Relaxed point defects in CuBS2 (P21/c)

Each is one defect in a periodic cell, named by the atoms that it adds and removes. Nearby atoms may have rearranged, and its site needn't be the most stable one. Unless it was free, the lattice is the bulk crystal's, which may come from another functional.

One interstitial H atom (B16Cu16HS32, charge +1), loosely relaxed in r2SCAN+rVV10:
65
Lattice="-5.7516 5.6743 7.0519 5.7516 5.6743 -7.0519 -6.979 5.6743 -8.295" pbc="T T T"
S -1.598 9.728 -10.576
B -3.224 10.307 -10.127
S -3.243 12.168 -10.082
B -4.695 7.461 -9.71
B -4.711 13.147 -9.683
S -4.657 9.325 -9.636
B 1.668 7.495 -9.051
Cu -0.269 10.338 -8.865
S 0.023 6.901 -8.7
S -7.673 15.795 -7.373
S -7.643 10.1 -7.346
Cu -7.349 12.337 -7.23
Cu -7.294 6.656 -7.051
S -1.344 10.075 -6.751
Cu -0.96 6.626 -6.605
S -2.98 7.59 -6.504
H -1.63 11.387 -6.485
B -2.997 9.424 -6.303
S -2.953 13.275 -6.302
S -4.385 4.772 -5.784
B -4.395 6.63 -5.849
B -4.415 12.307 -5.837
S 3.441 7.635 -5.679
S -4.362 10.429 -5.709
Cu -6.372 15.104 -5.669
Cu -6.354 9.434 -5.632
S -6.047 12.889 -5.466
S -5.972 7.244 -5.323
B 1.982 6.668 -5.239
S 2.03 4.807 -5.118
Cu 0.046 9.485 -5.039
Cu 0.059 3.822 -4.9
S 0.337 7.266 -4.885
S -7.361 9.69 -3.504
Cu -7.077 13.183 -3.361
S -9.047 12.162 -3.272
Cu -7.018 7.491 -3.195
B -8.984 10.303 -3.094
S -1.005 4.04 -2.879
S -0.993 9.741 -2.934
S -2.677 6.518 -2.754
Cu -0.682 7.526 -2.765
B -2.625 4.664 -2.504
S -10.41 9.334 -2.541
B -2.606 10.334 -2.476
S -2.638 12.192 -2.46
B -4.038 7.496 -2.084
S -4.027 3.685 -1.891
S -4.032 9.35 -1.944
Cu -6.015 10.36 -1.827
S -5.617 6.84 -1.547
Cu 0.344 4.646 -1.173
Cu 0.331 10.326 -1.204
S 0.626 6.873 -1.055
S 0.694 1.179 -0.897
Cu -6.161 7.89 0.315
S -7.083 10.057 0.34
B -8.719 9.458 0.764
S -2.376 7.648 1.176
B -2.284 3.823 1.365
B -2.305 9.506 1.355
S -3.73 4.807 1.829
B -3.769 6.67 1.802
S -5.381 7.214 2.335
Cu -6.408 7.527 4.497

One interstitial H atom (B16Cu16HS32, charge -1), loosely relaxed in r2SCAN+rVV10:
65
Lattice="-5.7516 5.6743 7.0519 5.7516 5.6743 -7.0519 -6.979 5.6743 -8.295" pbc="T T T"
Cu -0.557 9.51 -12.791
S -1.597 9.733 -10.635
S -3.247 12.205 -10.259
B -3.208 10.339 -10.176
B -4.696 7.499 -9.718
S -4.652 9.365 -9.672
B -4.652 13.178 -9.67
S -6.241 12.568 -9.157
B 1.67 7.482 -9.083
Cu -0.289 10.333 -8.896
S 0.069 6.869 -8.619
S -7.666 10.133 -7.333
Cu -7.341 6.66 -7.141
Cu -7.302 12.338 -7.028
S -1.283 10.165 -6.78
S -3.087 7.713 -6.692
Cu -1.068 6.755 -6.504
S -2.964 13.346 -6.512
B -2.897 9.505 -6.385
S -4.369 4.86 -6.026
B -4.344 12.358 -5.866
S 3.359 7.65 -5.843
S -4.303 10.5 -5.764
Cu -6.294 9.481 -5.66
B -4.249 6.762 -5.468
S -6.057 7.267 -5.458
S -5.935 12.991 -5.364
B 1.937 6.692 -5.236
S 2.018 4.833 -5.081
Cu 0.005 9.501 -5.067
Cu 0.063 3.788 -5.01
S 0.319 7.289 -4.771
H -3.765 6.791 -4.373
S -7.33 9.767 -3.479
Cu -7.03 7.534 -3.416
Cu -7.02 13.205 -3.258
S -9.018 12.206 -3.21
B -8.957 10.349 -3.084
S -0.991 4.063 -2.872
S -1.012 9.691 -2.93
Cu -0.612 7.5 -2.578
S -10.405 9.369 -2.602
S -2.667 12.18 -2.617
B -2.606 10.318 -2.446
B -2.581 4.65 -2.337
S -2.519 6.483 -1.999
S -4.042 3.669 -1.909
B -4.041 7.467 -1.897
S -3.993 9.34 -1.811
S -5.704 6.888 -1.691
Cu -6.009 10.309 -1.715
Cu 0.358 4.696 -1.176
Cu 0.317 10.343 -1.224
S 0.669 1.213 -0.983
Cu -6.714 6.702 0.442
S -7.027 10.166 0.403
B -8.677 9.539 0.73
S -0.741 10.123 0.892
B -2.306 3.837 1.365
B -2.324 9.518 1.403
S -2.312 7.652 1.462
S -3.738 4.805 1.915
B -3.778 6.67 1.86
S -5.422 7.25 2.221
Cu -6.419 7.512 4.363

One interstitial H atom (B16Cu16HS32, atomic moments summing to 0.4 μB), loosely relaxed in r2SCAN+rVV10:
65
Lattice="-5.7516 5.6743 7.0519 5.7516 5.6743 -7.0519 -6.979 5.6743 -8.295" pbc="T T T"
Cu -0.584 9.505 -12.585
S -1.565 9.674 -10.432
B -3.21 10.262 -10.073
S -3.227 12.119 -10.007
S -4.698 9.275 -9.797
B -4.688 7.426 -9.706
B -4.686 13.108 -9.609
B 1.672 7.462 -9.077
S 0.047 6.845 -8.702
Cu -0.238 10.307 -8.723
S -7.654 15.811 -7.264
Cu -7.401 12.346 -7.211
Cu -7.283 6.691 -7.06
S -3.046 7.633 -6.701
Cu -1.001 6.704 -6.612
S -1.272 10.075 -6.631
B -2.997 9.47 -6.408
H -1.538 11.397 -6.403
S -2.957 13.364 -6.324
S -4.405 10.518 -6.059
B -4.368 6.687 -5.871
B -4.42 12.344 -5.931
Cu -6.363 9.526 -5.724
S -4.333 4.841 -5.609
S 3.442 7.656 -5.593
S -6.059 12.944 -5.513
S -5.939 7.337 -5.349
S 2.006 4.825 -5.176
B 1.97 6.681 -5.221
Cu 0.026 3.858 -4.997
S 0.319 7.269 -4.882
Cu 0.075 9.493 -4.911
S -7.396 9.632 -3.59
Cu -7.032 13.104 -3.404
Cu -7.01 7.428 -3.251
S -9.035 12.119 -3.261
B -8.978 10.269 -3.06
S -1.041 3.993 -2.951
S -0.952 9.723 -2.819
S -2.655 6.493 -2.695
Cu -0.659 7.503 -2.745
S -2.659 12.168 -2.595
B -2.63 4.635 -2.484
B -2.601 10.312 -2.506
S -10.341 9.297 -2.347
B -4.036 7.479 -2.082
S -4.062 9.33 -2.088
Cu -6.065 10.301 -1.892
S -3.995 3.649 -1.795
S -5.62 6.831 -1.555
Cu 0.316 4.609 -1.259
Cu 0.381 10.266 -1.08
S 0.642 6.832 -1.031
S 0.688 1.145 -0.904
Cu -6.29 7.847 0.299
S -7.097 10.122 0.28
B -8.727 9.517 0.775
S -0.73 4.448 0.86
S -2.407 7.667 1.13
B -2.309 3.844 1.393
B -2.306 9.522 1.367
B -3.782 6.694 1.809
S -3.708 4.832 1.978
S -5.39 7.259 2.316
Cu -6.417 7.486 4.497
